Relaxed point defects in As2O3 (Fd-3m)

Each is one defect in a periodic cell, named by the atoms that it adds and removes. Nearby atoms may have rearranged, and its site needn't be the most stable one. Unless it was free, the lattice is the bulk crystal's, which may come from another functional.

One O vacancy (As32O47, charge +2), loosely relaxed in r2SCAN+rVV10:
79
Lattice="0 10.9246 0 -10.9246 0 0 0 0 10.9246" pbc="T T T"
As -10.746 2.517 0.209
As -2.939 5.661 0.203
As -5.234 7.974 0.214
O -6.787 4.071 0.575
O -1.419 9.599 0.613
O -0.585 1.369 1.362
O -9.562 3.305 1.35
O -4.071 4.891 1.369
O -6.007 6.825 1.362
O -2.103 6.822 1.368
O -4.067 8.755 1.36
O -9.562 10.356 1.378
O -1.425 4.055 2.111
O -6.786 9.58 2.151
As -10.745 0.222 2.516
As -5.238 5.675 2.512
As -2.941 7.984 2.531
As -0.338 5.279 2.809
As -2.607 2.929 2.925
As -7.937 8.428 2.936
As -5.621 10.704 2.945
As -8.921 2.977 2.962
O -9.548 1.36 3.284
O -4.057 6.804 3.299
O -10.328 3.922 3.912
O -1.419 2.117 4.048
O -6.779 0.58 4.071
O -3.328 4.087 4.085
O -1.334 5.974 4.081
O -6.794 7.635 4.086
O -8.732 9.584 4.077
O -4.839 9.553 4.097
O -4.062 1.365 4.896
O -9.532 6.816 4.894
As -2.53 5.227 5.223
As -5.649 8.405 5.248
As -7.931 10.726 5.229
As -0.329 2.819 5.268
As -2.932 0.198 5.666
As -5.231 2.511 5.674
As -8.37 5.682 5.682
As -10.669 7.978 5.681
O -1.33 4.087 5.962
O -6.79 9.572 6.017
O -6.001 1.361 6.824
O -2.096 1.365 6.825
O -4.049 3.299 6.803
O -9.533 4.889 6.812
O -7.582 6.826 6.828
O -0.546 6.828 6.828
O -9.53 8.765 6.843
O -4.045 10.351 6.847
O -6.79 4.08 7.635
O -1.323 9.566 7.692
As -5.229 0.213 7.974
As -2.934 2.53 7.984
As -10.67 5.677 7.975
As -8.368 7.971 7.974
As -7.933 2.928 8.424
As -5.648 5.246 8.405
As -2.523 8.42 8.427
As -0.321 10.838 8.381
O -4.063 1.361 8.752
O -9.532 6.838 8.762
O -1.416 0.61 9.601
O -6.785 2.145 9.582
O -8.733 4.071 9.576
O -4.84 4.095 9.555
O -6.792 6.017 9.567
O -1.325 7.682 9.573
O -3.318 9.564 9.564
O -10.322 9.734 9.738
O -9.552 1.375 10.366
O -4.051 6.843 10.357
As -5.624 2.946 10.705
As -7.936 5.226 10.718
As -8.92 10.685 10.693
As -2.604 10.725 10.726
As -0.325 8.379 10.842

One O vacancy (As32O47), loosely relaxed in r2SCAN+rVV10:
79
Lattice="0 10.9246 0 -10.9246 0 0 0 0 10.9246" pbc="T T T"
As -10.76 2.525 0.205
As -2.942 5.687 0.213
As -5.242 7.981 0.221
As -8.38 0.425 0.434
O -6.811 4.073 0.553
O -1.369 9.555 0.557
O -9.576 3.277 1.339
O -0.607 1.365 1.366
O -4.098 4.891 1.354
O -6.033 6.828 1.365
O -2.158 6.828 1.367
O -4.098 8.765 1.379
O -9.578 10.378 1.394
O -1.367 4.101 2.174
O -6.809 9.581 2.178
As -8.383 2.299 2.297
As -10.763 0.205 2.528
As -5.243 5.675 2.511
As -2.942 7.97 2.52
As -2.519 2.946 2.947
As -7.97 8.418 2.941
As -0.209 5.25 2.953
As -5.62 10.682 2.974
O -9.578 1.341 3.273
O -4.095 6.821 3.3
O -6.812 0.558 4.069
O -1.368 2.171 4.103
O -10.366 4.115 4.116
O -3.301 4.1 4.098
O -1.372 6.035 4.097
O -6.822 7.628 4.091
O -4.866 9.533 4.125
O -8.754 9.554 4.101
O -4.098 1.352 4.894
O -9.555 6.829 4.894
As -7.971 10.718 5.235
As -0.21 2.952 5.251
As -2.522 5.253 5.251
As -5.689 8.388 5.269
As -2.943 0.211 5.689
As -5.243 2.511 5.674
As -8.412 5.675 5.679
As -10.706 7.977 5.679
O -1.373 4.099 6.032
O -6.822 9.568 6.024
O -6.034 1.365 6.826
O -2.158 1.365 6.829
O -4.095 3.303 6.818
O -9.557 4.89 6.832
O -7.622 6.827 6.83
O -0.567 6.827 6.827
O -9.556 8.765 6.826
O -4.095 10.353 6.837
O -6.821 4.087 7.632
O -1.372 9.557 7.622
As -5.244 0.22 7.981
As -2.944 2.521 7.967
As -10.709 5.678 7.977
As -8.413 7.98 7.98
As -7.971 2.937 8.42
As -5.689 5.268 8.387
As -2.522 8.403 8.403
As -0.21 10.703 8.406
O -4.099 1.38 8.761
O -9.558 6.826 8.763
O -4.866 4.124 9.532
O -10.366 9.542 9.543
O -1.368 0.561 9.553
O -6.811 2.173 9.585
O -8.754 4.1 9.554
O -6.822 6.027 9.566
O -1.373 7.62 9.558
O -3.302 9.557 9.555
O -9.575 1.387 10.386
O -4.095 6.835 10.357
As -5.62 2.973 10.682
As -7.972 5.236 10.716
As -0.211 8.405 10.704
As -2.519 10.71 10.707

One O vacancy (As32O47, charge -2), loosely relaxed in r2SCAN+rVV10:
79
Lattice="0 10.9246 0 -10.9246 0 0 0 0 10.9246" pbc="T T T"
As -10.77 2.561 0.166
As -2.963 5.651 0.223
As -5.246 7.967 0.204
As -8.416 0.473 0.472
O -6.833 4.076 0.604
O -1.382 9.544 0.555
O -9.585 3.35 1.26
O -4.093 8.765 1.338
O -0.58 1.372 1.36
O -4.099 4.89 1.398
O -6.02 6.831 1.368
O -2.17 6.819 1.364
O -9.607 10.296 1.478
O -6.838 9.59 2.128
O -1.375 4.109 2.181
As -8.415 2.251 2.263
As -5.248 5.692 2.53
As -2.949 7.993 2.502
As -10.794 0.172 2.565
As -5.698 10.807 2.844
As -7.966 8.422 2.919
As -2.511 2.947 2.951
As -0.203 5.238 2.954
O -4.086 6.841 3.299
O -9.608 1.254 3.373
O -6.839 0.598 4.059
O -1.38 2.171 4.117
O -10.357 4.11 4.117
O -3.3 4.106 4.105
O -1.358 6.037 4.105
O -6.807 7.631 4.074
O -8.731 9.524 4.129
O -4.898 9.584 4.068
O -4.093 1.389 4.893
O -9.559 6.82 4.892
As -0.202 2.941 5.24
As -5.648 8.435 5.218
As -7.968 10.735 5.23
As -2.505 5.247 5.255
As -2.947 0.227 5.664
As -5.245 2.526 5.687
As -8.397 5.681 5.677
As -10.692 7.982 5.675
O -1.357 4.098 6.038
O -6.806 9.582 6.02
O -6.02 1.362 6.821
O -2.17 1.367 6.837
O -4.087 3.302 6.833
O -9.555 4.895 6.818
O -7.636 6.834 6.822
O -0.557 6.83 6.826
O -9.558 8.768 6.834
O -4.085 10.352 6.814
O -6.782 4.086 7.626
O -1.358 9.551 7.621
As -5.247 0.2 7.96
As -2.965 2.511 8.002
As -10.69 5.68 7.977
As -8.396 7.982 7.974
As -7.944 2.932 8.414
As -5.611 5.218 8.44
As -2.504 8.4 8.409
As -0.205 10.706 8.418
O -4.102 1.337 8.761
O -9.555 6.841 8.758
O -1.379 0.557 9.544
O -8.714 4.138 9.517
O -10.358 9.543 9.546
O -3.302 9.552 9.548
O -6.833 2.131 9.585
O -4.891 4.06 9.6
O -6.784 6.032 9.568
O -1.357 7.616 9.559
O -9.589 1.468 10.294
O -4.086 6.819 10.358
As -7.945 5.243 10.724
As -0.204 8.419 10.715
As -2.514 10.708 10.705
As -5.714 2.818 10.842

One O vacancy (As32O47, charge -1, atomic moments summing to 0.5 μB), loosely relaxed in r2SCAN+rVV10:
79
Lattice="0 10.9246 0 -10.9246 0 0 0 0 10.9246" pbc="T T T"
As -10.755 2.54 0.189
As -2.949 5.674 0.212
As -5.246 7.982 0.214
As -8.38 0.445 0.451
O -6.813 4.072 0.574
O -1.371 9.552 0.56
O -9.572 3.301 1.313
O -0.591 1.369 1.361
O -4.096 4.892 1.369
O -6.022 6.829 1.366
O -2.165 6.825 1.366
O -4.094 8.763 1.364
O -9.58 10.351 1.421
O -1.367 4.102 2.173
O -6.815 9.584 2.158
As -8.379 2.281 2.284
As -10.766 0.194 2.539
As -5.247 5.676 2.518
As -2.945 7.98 2.518
As -2.51 2.944 2.947
As -7.965 8.42 2.928
As -5.641 10.735 2.919
As -0.209 5.243 2.956
O -9.582 1.315 3.303
O -4.092 6.825 3.297
O -6.817 0.575 4.065
O -1.37 2.167 4.107
O -10.362 4.115 4.119
O -3.303 4.097 4.095
O -1.37 6.037 4.098
O -6.821 7.627 4.088
O -8.741 9.546 4.108
O -4.887 9.55 4.107
O -4.094 1.365 4.895
O -9.567 6.825 4.895
As -0.21 2.95 5.246
As -2.518 5.245 5.246
As -7.967 10.731 5.231
As -5.677 8.402 5.256
As -2.944 0.213 5.678
As -5.247 2.517 5.672
As -8.416 5.676 5.678
As -10.711 7.98 5.675
O -1.371 4.097 6.035
O -6.822 9.572 6.025
O -6.021 1.364 6.824
O -2.166 1.367 6.832
O -4.092 3.3 6.819
O -9.567 4.893 6.827
O -7.643 6.829 6.829
O -0.571 6.828 6.826
O -9.567 8.764 6.829
O -4.09 10.356 6.832
O -6.81 4.088 7.628
O -1.37 9.556 7.621
As -5.247 0.213 7.978
As -2.951 2.523 7.98
As -10.712 5.677 7.979
As -8.417 7.98 7.979
As -7.956 2.928 8.42
As -5.662 5.252 8.403
As -2.517 8.408 8.411
As -0.211 10.701 8.413
O -4.098 1.366 8.759
O -9.569 6.831 8.76
O -8.733 4.111 9.543
O -10.362 9.539 9.542
O -1.37 0.562 9.551
O -6.814 2.154 9.587
O -4.884 4.099 9.558
O -6.812 6.03 9.564
O -1.372 7.618 9.56
O -3.304 9.56 9.557
O -9.574 1.414 10.356
O -4.092 6.833 10.36
As -5.642 2.909 10.747
As -7.957 5.237 10.724
As -0.212 8.412 10.706
As -2.512 10.711 10.708

One O vacancy (As32O47, charge +1, atomic moments summing to 0.6 μB), loosely relaxed in r2SCAN+rVV10:
79
Lattice="0 10.9246 0 -10.9246 0 0 0 0 10.9246" pbc="T T T"
As -10.78 2.523 0.207
As -2.939 5.687 0.211
As -5.24 7.981 0.219
As -8.433 0.367 0.375
O -6.836 4.05 0.583
O -1.339 9.575 0.579
O -0.584 1.365 1.364
O -9.568 3.272 1.359
O -4.095 4.892 1.354
O -6.029 6.827 1.365
O -2.156 6.829 1.367
O -4.095 8.764 1.378
O -9.57 10.382 1.374
O -6.836 9.604 2.148
O -1.337 4.081 2.153
As -8.431 2.361 2.359
As -10.782 0.208 2.523
As -5.239 5.675 2.513
As -2.94 7.972 2.523
As -2.508 2.944 2.944
As -7.975 8.419 2.933
As -0.205 5.254 2.952
As -5.634 10.698 2.954
O -9.569 1.361 3.268
O -4.092 6.821 3.302
O -6.837 0.582 4.044
O -1.338 2.151 4.081
O -10.345 4.098 4.097
O -3.286 4.09 4.087
O -1.365 6.026 4.09
O -6.827 7.644 4.078
O -8.767 9.577 4.075
O -4.887 9.552 4.104
O -4.095 1.351 4.893
O -9.556 6.829 4.895
As -2.518 5.247 5.245
As -7.977 10.723 5.232
As -0.206 2.953 5.254
As -5.687 8.399 5.255
As -2.94 0.208 5.686
As -5.239 2.512 5.673
As -8.411 5.676 5.68
As -10.708 7.976 5.68
O -1.366 4.093 6.022
O -6.827 9.578 6.005
O -6.03 1.365 6.826
O -2.156 1.365 6.828
O -4.092 3.303 6.818
O -9.557 4.89 6.832
O -7.619 6.827 6.83
O -0.571 6.827 6.827
O -9.556 8.764 6.825
O -4.092 10.351 6.837
O -1.364 9.563 7.633
O -6.827 4.076 7.651
As -5.241 0.218 7.98
As -2.94 2.522 7.969
As -10.711 5.679 7.977
As -8.412 7.978 7.978
As -7.976 2.932 8.425
As -5.688 5.257 8.401
As -2.517 8.408 8.411
As -0.205 10.702 8.403
O -4.097 1.379 8.76
O -9.558 6.826 8.763
O -1.338 0.579 9.574
O -6.836 2.148 9.611
O -8.767 4.077 9.58
O -4.887 4.105 9.553
O -6.827 6.011 9.579
O -1.366 7.629 9.566
O -10.345 9.558 9.561
O -3.286 9.567 9.566
O -9.568 1.368 10.388
O -4.092 6.836 10.355
As -5.633 2.957 10.702
As -7.976 5.235 10.724
As -0.208 8.401 10.705
As -2.509 10.712 10.711

Ge in place of one As atom (As63GeO96, charge -1), relaxed in r2SCAN+rVV10:
160
Lattice="-10.9246 0 10.9246 0 10.9246 10.9246 -10.9246 10.9246 0" pbc="T T T"
O -0.536 1.405 1.404
O -4.102 4.895 1.362
O -6.03 6.823 1.361
O -9.518 10.39 1.407
As -5.248 5.677 2.519
As -10.656 11.193 2.581
As -2.517 2.944 2.944
As -7.979 8.411 2.946
O -4.096 6.828 3.292
O -9.552 12.3 3.394
O -3.312 4.098 4.097
O -6.826 7.616 4.099
O -8.758 9.538 4.112
O -12.315 13.089 4.111
O -4.102 1.361 4.895
O -9.564 6.823 4.896
As -2.505 5.243 5.242
As -5.68 8.421 5.245
As -7.991 10.722 5.233
As -11.13 13.856 5.231
As -5.247 2.52 5.677
As -8.405 5.678 5.678
As -10.708 7.979 5.678
As -13.871 11.141 5.678
O -6.832 9.564 6.034
O -12.287 15.015 6.031
O -6.03 1.361 6.822
O -4.096 3.294 6.828
O -9.563 4.895 6.823
O -11.499 6.828 6.827
O -7.631 6.828 6.829
O -0.56 6.833 6.832
O -9.564 8.762 6.834
O -15.021 10.35 6.828
O -4.09 10.364 6.836
O -13.087 12.284 6.834
O -6.025 12.296 6.837
O -9.552 15.822 6.835
O -6.827 4.098 7.616
O -12.29 9.56 7.629
As -10.708 5.678 7.978
As -8.406 7.98 7.979
As -16.172 11.142 7.978
As -5.243 11.143 7.984
As -13.87 13.444 7.978
As -10.707 16.605 7.981
As -7.98 2.945 8.41
As -5.681 5.244 8.42
As -13.442 8.409 8.409
As -2.492 8.431 8.433
As -11.14 10.711 8.409
As -7.976 13.873 8.409
O -9.565 6.834 8.76
O -15.015 12.285 8.76
O -4.094 12.298 8.766
O -9.551 17.752 8.763
O -8.76 4.112 9.535
O -17.738 13.09 9.537
O -6.834 6.034 9.562
O -12.291 7.628 9.56
O -14.222 9.561 9.559
O -10.355 9.563 9.563
O -3.284 9.579 9.58
O -12.288 11.496 9.562
O -6.829 13.088 9.563
O -15.816 15.016 9.563
O -8.763 15.021 9.562
O -12.269 18.563 9.581
O -9.52 1.406 10.391
O -15.022 6.828 10.351
O -4.091 6.833 10.366
O -9.558 12.292 10.359
As -7.993 5.233 10.72
As -11.14 8.409 10.71
As -13.441 10.711 10.709
As -2.487 10.732 10.733
As -16.617 13.858 10.721
As -5.676 13.873 10.711
As -7.978 16.175 10.71
As -11.116 19.36 10.733
As -13.871 5.678 11.142
As -16.171 7.979 11.142
As -5.243 7.983 11.143
As -8.407 11.141 11.141
As -10.709 13.443 11.141
As -13.866 16.605 11.144
As -10.657 2.581 11.192
As -19.268 11.194 11.194
O -12.287 9.563 11.494
O -17.735 15.039 11.478
O -6.83 15.021 11.494
O -12.279 20.492 11.507
O -9.553 3.397 12.298
O -13.087 6.833 12.285
O -6.026 6.837 12.296
O -15.015 8.762 12.285
O -4.095 8.766 12.298
O -9.558 10.358 12.292
O -18.452 12.299 12.298
O -11.491 12.291 12.291
O -7.624 12.291 12.292
O -9.558 14.225 12.291
O -15.013 15.823 12.298
O -13.082 17.753 12.299
O -12.315 4.111 13.09
O -17.736 9.538 13.093
O -6.829 9.563 13.089
O -12.288 15.021 13.089
As -13.87 7.979 13.443
As -10.709 11.141 13.442
As -8.407 13.442 13.442
As -16.171 16.604 13.443
As -13.867 18.906 13.445
Ge -19.221 13.555 13.553
As -11.13 5.232 13.856
As -7.976 8.408 13.874
As -16.614 10.722 13.859
As -5.676 10.711 13.872
As -13.441 13.873 13.874
As -11.139 16.174 13.872
O -9.558 12.291 14.224
O -15.018 17.756 14.232
O -12.288 6.033 15.014
O -15.814 9.563 15.018
O -8.762 9.562 15.02
O -17.733 11.48 15.04
O -6.83 11.495 15.02
O -12.287 13.087 15.021
O -21.297 15.039 15.038
O -14.222 15.024 15.023
O -10.355 15.02 15.02
O -12.289 16.955 15.022
O -17.751 18.552 15.024
O -15.82 20.486 15.023
O -9.553 6.835 15.822
O -15.012 12.296 15.825
As -7.978 10.71 16.174
As -11.139 13.872 16.174
As -13.441 16.175 16.174
As -16.599 19.334 16.174
As -10.707 7.982 16.604
As -13.865 11.142 16.608
As -16.169 13.443 16.605
As -19.331 16.603 16.603
O -12.289 15.023 16.954
O -17.751 20.485 16.954
O -9.551 8.765 17.752
O -13.082 12.297 17.755
O -15.017 14.233 17.756
O -18.54 17.755 17.756
O -12.269 9.579 18.566
O -17.751 15.024 18.554
As -13.866 13.445 18.907
As -19.329 18.906 18.905
As -16.599 16.175 19.334
As -11.115 10.732 19.362
O -12.28 11.507 20.493
O -15.82 15.024 20.486
O -17.752 16.955 20.484
O -21.265 20.492 20.494

Ge in place of one As atom (As63GeO96, charge +1), loosely relaxed in r2SCAN+rVV10:
160
Lattice="-10.9246 0 10.9246 0 10.9246 10.9246 -10.9246 10.9246 0" pbc="T T T"
O -0.57 1.362 1.362
O -4.104 4.893 1.366
O -6.039 6.832 1.367
O -9.556 10.366 1.37
As -5.256 5.678 2.514
As -10.819 11.032 2.456
As -2.543 2.938 2.936
As -7.987 8.398 2.94
O -4.098 6.828 3.299
O -9.654 12.213 3.355
O -3.299 4.09 4.087
O -6.837 7.632 4.088
O -8.792 9.562 4.07
O -12.296 13.056 4.057
O -4.1 1.367 4.89
O -9.561 6.828 4.887
As -2.492 5.231 5.227
As -5.692 8.425 5.235
As -8.01 10.711 5.232
As -11.133 13.831 5.209
As -5.252 2.515 5.673
As -8.414 5.674 5.67
As -10.717 7.973 5.673
As -13.88 11.135 5.676
O -6.847 9.579 6.004
O -12.255 14.999 5.983
O -6.036 1.368 6.827
O -4.096 3.301 6.825
O -9.561 4.89 6.823
O -11.5 6.824 6.82
O -7.627 6.826 6.824
O -0.571 6.807 6.805
O -9.562 8.759 6.818
O -15.028 10.353 6.824
O -4.111 10.352 6.815
O -13.09 12.289 6.819
O -6.045 12.29 6.81
O -9.556 15.798 6.799
O -6.837 4.089 7.627
O -12.297 9.558 7.62
As -10.718 5.675 7.968
As -8.418 7.976 7.975
As -16.175 11.137 7.972
As -5.266 11.141 7.964
As -13.872 13.433 7.976
As -10.707 16.575 7.953
As -7.988 2.941 8.389
As -5.693 5.235 8.423
As -13.449 8.408 8.405
As -2.529 8.394 8.393
As -11.145 10.708 8.407
As -7.983 13.864 8.401
O -9.572 17.739 8.742
O -9.563 6.819 8.756
O -15.03 12.291 8.759
O -4.102 12.277 8.752
O -3.305 9.546 9.545
O -6.831 13.083 9.55
O -8.77 15.018 9.544
O -12.302 18.541 9.545
O -8.796 4.071 9.551
O -6.851 6.004 9.575
O -12.298 7.622 9.555
O -14.233 9.559 9.556
O -10.361 9.555 9.553
O -12.298 11.493 9.553
O -17.791 13.064 9.566
O -15.859 15.007 9.586
O -4.114 6.815 10.35
O -9.564 12.287 10.35
O -9.558 1.367 10.361
O -15.032 6.827 10.351
As -8.018 5.234 10.703
As -11.146 8.408 10.705
As -13.445 10.709 10.706
As -2.541 10.69 10.691
As -16.637 13.852 10.72
As -5.686 13.87 10.704
As -7.988 16.165 10.698
As -11.154 19.303 10.689
As -10.828 2.448 11.02
As -13.885 5.678 11.133
As -16.178 7.977 11.136
As -5.268 7.966 11.137
As -19.375 11.061 11.06
As -8.414 11.136 11.135
As -10.715 13.436 11.134
As -13.892 16.582 11.138
O -12.298 9.555 11.49
O -17.827 14.974 11.526
O -6.835 15.021 11.485
O -12.279 20.489 11.488
O -9.666 3.365 12.193
O -18.519 12.249 12.242
O -13.093 6.82 12.287
O -6.047 6.813 12.286
O -15.031 8.762 12.289
O -4.103 8.752 12.274
O -9.563 10.351 12.286
O -11.5 12.287 12.285
O -7.628 12.286 12.285
O -9.564 14.222 12.284
O -15.047 15.806 12.288
O -13.101 17.744 12.275
O -12.301 4.062 13.051
O -17.787 9.573 13.064
O -6.83 9.552 13.081
O -12.303 15.02 13.081
Ge -19.665 13.184 13.163
As -13.874 7.978 13.431
As -10.714 11.136 13.435
As -8.414 13.437 13.435
As -16.184 16.598 13.444
As -13.884 18.89 13.431
As -11.138 5.216 13.823
As -7.983 8.404 13.863
As -16.63 10.723 13.852
As -5.685 10.706 13.866
As -13.449 13.866 13.865
As -11.149 16.166 13.864
O -9.564 12.286 14.22
O -15.031 17.746 14.219
O -21.235 14.941 14.932
O -12.257 5.988 14.994
O -8.768 9.55 15.017
O -15.854 9.586 15.007
O -17.816 11.531 14.975
O -6.832 11.489 15.017
O -12.302 13.083 15.019
O -14.235 15.019 15.016
O -10.364 15.02 15.017
O -12.3 16.955 15.014
O -17.756 18.543 15.016
O -15.821 20.479 15.015
O -9.557 6.802 15.797
O -15.043 12.291 15.806
As -7.985 10.703 16.163
As -11.147 13.868 16.164
As -13.449 16.17 16.167
As -16.605 19.329 16.167
As -10.707 7.957 16.574
As -13.888 11.141 16.582
As -16.181 13.448 16.596
As -19.323 16.592 16.589
O -12.299 15.017 16.951
O -17.759 20.477 16.951
O -9.571 8.745 17.738
O -13.098 12.277 17.746
O -15.029 14.223 17.745
O -18.548 17.741 17.74
O -12.302 9.546 18.543
O -17.757 15.017 18.54
As -13.883 13.434 18.89
As -19.339 18.886 18.884
As -11.153 10.689 19.305
As -16.607 16.17 19.326
O -12.278 11.489 20.491
O -15.822 15.019 20.477
O -17.761 16.954 20.474
O -21.28 20.487 20.489

Ge in place of one As atom (As63GeO96, atomic moments summing to 0.7 μB), loosely relaxed in r2SCAN+rVV10:
160
Lattice="-10.9246 0 10.9246 0 10.9246 10.9246 -10.9246 10.9246 0" pbc="T T T"
O -0.56 1.379 1.375
O -4.104 4.898 1.366
O -6.035 6.833 1.367
O -9.543 10.371 1.382
As -5.25 5.684 2.519
As -10.725 11.128 2.518
As -2.534 2.946 2.942
As -7.981 8.409 2.948
O -4.097 6.834 3.301
O -9.6 12.263 3.358
O -3.306 4.1 4.097
O -6.827 7.632 4.1
O -8.769 9.557 4.097
O -12.307 13.08 4.086
O -4.102 1.368 4.894
O -9.56 6.83 4.892
As -2.507 5.247 5.245
As -5.679 8.423 5.25
As -7.994 10.715 5.245
As -11.142 13.853 5.228
As -5.248 2.52 5.68
As -8.408 5.682 5.677
As -10.71 7.98 5.677
As -13.875 11.142 5.678
O -6.832 9.574 6.027
O -12.277 15.017 6.014
O -6.033 1.368 6.829
O -4.096 3.301 6.83
O -9.56 4.896 6.825
O -11.495 6.829 6.826
O -7.626 6.832 6.83
O -0.569 6.822 6.82
O -9.562 8.764 6.829
O -15.025 10.357 6.829
O -4.099 10.359 6.828
O -13.089 12.289 6.829
O -6.034 12.296 6.827
O -9.557 15.812 6.818
O -6.827 4.1 7.623
O -12.294 9.561 7.623
As -10.71 5.679 7.976
As -8.413 7.98 7.98
As -16.173 11.143 7.98
As -5.251 11.144 7.976
As -13.872 13.439 7.979
As -10.71 16.594 7.968
As -7.98 2.946 8.398
As -5.681 5.249 8.418
As -13.444 8.411 8.408
As -2.519 8.407 8.405
As -11.143 10.71 8.408
As -7.981 13.872 8.408
O -9.563 6.829 8.762
O -15.021 12.29 8.764
O -4.098 12.292 8.762
O -9.563 17.745 8.754
O -8.772 4.094 9.545
O -6.837 6.024 9.569
O -12.294 7.626 9.559
O -14.228 9.562 9.558
O -10.359 9.561 9.559
O -3.302 9.557 9.555
O -12.292 11.495 9.559
O -17.761 13.086 9.553
O -6.831 13.089 9.559
O -15.834 15.023 9.575
O -8.767 15.023 9.556
O -12.294 18.545 9.555
O -9.544 1.38 10.367
O -15.028 6.832 10.355
O -4.103 6.827 10.356
O -9.562 12.291 10.354
As -8.001 5.24 10.707
As -11.144 8.41 10.709
As -13.442 10.711 10.709
As -2.518 10.705 10.705
As -16.619 13.864 10.716
As -5.681 13.875 10.71
As -7.982 16.173 10.707
As -11.144 19.328 10.704
As -10.727 2.517 11.12
As -13.878 5.681 11.14
As -16.175 7.984 11.142
As -5.254 7.976 11.14
As -19.326 11.132 11.131
As -8.412 11.141 11.14
As -10.712 13.44 11.139
As -13.88 16.599 11.141
O -12.292 9.561 11.494
O -17.781 15.008 11.504
O -6.833 15.024 11.493
O -12.289 20.482 11.491
O -9.602 3.362 12.253
O -13.091 6.831 12.288
O -6.037 6.827 12.292
O -15.022 8.767 12.289
O -4.101 8.761 12.289
O -9.561 10.356 12.29
O -18.496 12.267 12.263
O -11.496 12.291 12.29
O -7.626 12.29 12.29
O -9.561 14.225 12.289
O -15.03 15.817 12.293
O -13.093 17.75 12.289
O -12.309 4.091 13.075
O -17.759 9.561 13.086
O -6.831 9.56 13.086
O -12.294 15.023 13.085
As -13.872 7.982 13.439
As -10.711 11.141 13.44
Ge -19.423 13.372 13.364
As -8.412 13.44 13.44
As -16.177 16.605 13.443
As -13.876 18.901 13.44
As -11.145 5.233 13.848
As -7.981 8.41 13.87
As -16.617 10.722 13.866
As -5.682 10.71 13.872
As -13.443 13.873 13.871
As -11.143 16.172 13.87
O -9.561 12.29 14.225
O -15.026 17.753 14.227
O -12.28 6.017 15.014
O -15.831 9.579 15.023
O -8.766 9.559 15.02
O -17.776 11.51 15.011
O -6.832 11.494 15.021
O -12.293 13.089 15.022
O -21.274 14.996 14.99
O -14.227 15.024 15.021
O -10.358 15.023 15.02
O -12.293 16.958 15.019
O -17.756 18.55 15.021
O -15.821 20.484 15.021
O -9.558 6.821 15.809
O -15.027 12.296 15.817
As -7.981 10.708 16.171
As -11.142 13.874 16.171
As -13.441 16.174 16.171
As -16.606 19.335 16.171
As -10.71 7.97 16.592
As -13.877 11.144 16.599
As -16.173 13.446 16.604
As -19.332 16.6 16.596
O -12.292 15.023 16.956
O -17.756 20.483 16.957
O -9.562 8.756 17.745
O -18.549 17.748 17.747
O -13.09 12.291 17.751
O -15.022 14.229 17.753
O -12.293 9.556 18.545
O -17.756 15.022 18.547
As -13.873 13.442 18.902
As -19.337 18.896 18.896
As -11.143 10.703 19.328
As -16.607 16.173 19.333
O -12.289 11.49 20.483
O -15.822 15.024 20.483
O -17.758 16.958 20.481
O -21.283 20.481 20.482

Ge in place of one As atom (As31GeO48, charge +1), loosely relaxed in HSE06:
80
Lattice="0 10.9246 0 -10.9246 0 0 0 0 10.9246" pbc="T T T"
As -10.804 2.463 0.121
As -8.438 0.155 0.16
As -2.952 5.688 0.239
As -5.238 7.981 0.239
O -6.877 4.068 0.61
O -1.326 9.592 0.59
O -7.577 1.338 1.335
O -9.644 3.379 1.288
O -0.537 1.378 1.383
O -4.095 4.919 1.395
O -6.009 6.842 1.396
O -2.163 6.84 1.373
O -4.082 8.765 1.373
O -9.543 10.392 1.389
Ge -8.745 2.246 2.23
O -1.359 4.088 2.165
O -6.834 9.585 2.174
As -10.798 0.127 2.479
As -5.229 5.704 2.547
As -2.936 7.989 2.52
As -0.195 5.23 2.929
As -2.519 2.968 2.97
As -7.953 8.419 2.974
As -5.687 10.737 2.954
O -4.075 6.85 3.312
O -9.633 1.305 3.373
O -10.299 4.038 4.028
O -6.866 0.611 4.07
O -1.353 2.167 4.086
O -3.265 4.118 4.12
O -1.307 6.008 4.095
O -6.804 7.662 4.119
O -8.752 9.576 4.099
O -4.907 9.608 4.103
O -4.086 1.396 4.921
O -9.524 6.837 4.913
As -0.189 2.938 5.224
As -7.976 10.728 5.248
As -2.455 5.255 5.254
As -5.664 8.459 5.259
As -2.945 0.241 5.691
As -5.221 2.548 5.704
As -8.371 5.703 5.697
As -10.679 7.977 5.685
O -1.302 4.099 6.004
O -6.82 9.604 6.023
O -6.003 1.397 6.841
O -2.158 1.375 6.845
O -9.524 4.915 6.828
O -0.537 6.833 6.831
O -7.608 6.85 6.849
O -9.547 8.762 6.842
O -4.087 10.383 6.838
O -4.069 3.313 6.852
O -6.801 4.117 7.658
O -1.347 9.574 7.66
As -5.234 0.241 7.981
As -2.931 2.522 7.993
As -10.68 5.683 7.97
As -8.4 7.988 7.99
As -7.95 2.97 8.412
As -2.497 8.425 8.426
As -0.203 10.71 8.42
As -5.664 5.259 8.458
O -4.079 1.376 8.767
O -9.547 6.837 8.76
O -1.322 0.584 9.602
O -6.834 2.173 9.582
O -8.755 4.095 9.566
O -4.912 4.104 9.611
O -6.824 6.019 9.601
O -1.35 7.655 9.576
O -10.336 9.589 9.599
O -3.264 9.574 9.575
O -9.543 1.38 10.391
O -4.093 6.837 10.382
As -5.693 2.954 10.738
As -7.986 5.245 10.72
As -0.208 8.41 10.717
As -2.507 10.711 10.718
